Relaxed structures: BiClTe on BiOI

In the stack, the two sheets are strained by up to about 3% to share a cell.

The stack (Bi36Cl12I24O24Te12), relaxed in r2SCAN+rVV10:
108
Lattice="12.6738 0 0 4.6424 14.9271 0 0 0 27.3463" pbc="T T F"
I 10.755 0.623 6.987
I 6.916 1.865 6.987
I 3.079 3.109 6.987
I 11.916 4.354 6.987
I 8.079 5.598 6.988
I 4.24 6.841 6.987
I 13.075 8.086 6.987
I 9.239 9.329 6.988
I 5.401 10.573 6.987
I 14.236 11.818 6.987
I 10.398 13.061 6.988
I 6.562 14.305 6.987
Bi 4.419 0.622 8.847
Bi 13.253 1.866 8.847
Bi 9.416 3.109 8.847
Bi 5.579 4.353 8.848
Bi 1.74 5.597 8.847
Bi 10.576 6.841 8.847
Bi 6.739 8.085 8.847
Bi 2.901 9.33 8.847
Bi 11.738 10.574 8.847
Bi 7.9 11.818 8.847
Bi 4.061 13.062 8.847
Bi 12.899 14.306 8.847
O 0 0.002 10.102
O 2.498 1.243 10.059
O 8.836 1.245 10.101
O 4.996 2.485 10.102
O 11.336 2.491 10.058
O 1.161 3.732 10.104
O 7.499 3.731 10.057
O 3.659 4.973 10.056
O 10 4.975 10.103
O 6.16 6.216 10.098
O 12.497 6.221 10.059
O 2.32 7.463 10.1
O 8.661 7.464 10.058
O 4.82 8.707 10.053
O 11.158 8.708 10.104
O 7.321 9.95 10.1
O 13.655 9.951 10.056
O 9.818 11.194 10.06
O 16.154 11.198 10.097
O 5.98 12.441 10.055
O 12.315 12.441 10.101
O 8.478 13.683 10.104
O 14.816 13.685 10.055
O 10.977 14.925 10.059
Bi 10.754 0.623 11.309
Bi 6.918 1.866 11.31
Bi 3.079 3.109 11.306
Bi 11.913 4.352 11.308
Bi 8.077 5.596 11.308
Bi 4.239 6.84 11.304
Bi 13.074 8.085 11.305
Bi 9.239 9.329 11.305
Bi 5.402 10.574 11.302
Bi 14.236 11.819 11.306
Bi 10.401 13.063 11.308
Bi 6.562 14.306 11.305
I 2.909 9.341 13.142
I 4.418 0.615 13.192
I 13.249 1.871 13.189
I 9.416 3.108 13.188
I 5.593 4.34 13.167
I 1.76 5.605 13.176
I 10.58 6.839 13.194
I 6.735 8.067 13.152
I 11.74 10.582 13.189
I 7.881 11.806 13.178
I 16.718 13.071 13.155
I 12.895 14.315 13.183
Te 6.66 1.433 16.945
Te 10.885 1.426 16.948
Te 2.438 1.43 16.959
Te 4.642 5.174 16.969
Te 8.87 5.169 16.95
Te 13.089 5.159 16.964
Te 6.867 8.909 16.981
Te 11.09 8.893 16.962
Te 15.312 8.886 16.988
Te 4.871 12.618 16.977
Te 9.093 12.631 16.964
Te 13.315 12.618 16.956
Bi 0.314 0.169 18.719
Bi 4.54 0.169 18.718
Bi 8.764 0.168 18.711
Bi 2.528 3.9 18.721
Bi 6.757 3.899 18.716
Bi 10.977 3.9 18.715
Bi 4.747 7.631 18.736
Bi 8.972 7.631 18.723
Bi 13.19 7.63 18.729
Bi 6.967 11.366 18.735
Bi 11.189 11.363 18.721
Bi 15.411 11.364 18.729
Cl 4.625 2.648 20.333
Cl 8.841 2.638 20.33
Cl 13.067 2.644 20.331
Cl 2.617 6.371 20.336
Cl 6.845 6.368 20.337
Cl 11.059 6.366 20.338
Cl 4.841 10.112 20.341
Cl 9.069 10.104 20.339
Cl 13.286 10.103 20.339
Cl 11.281 13.838 20.331
Cl 15.5 13.839 20.333
Cl 7.053 13.852 20.338
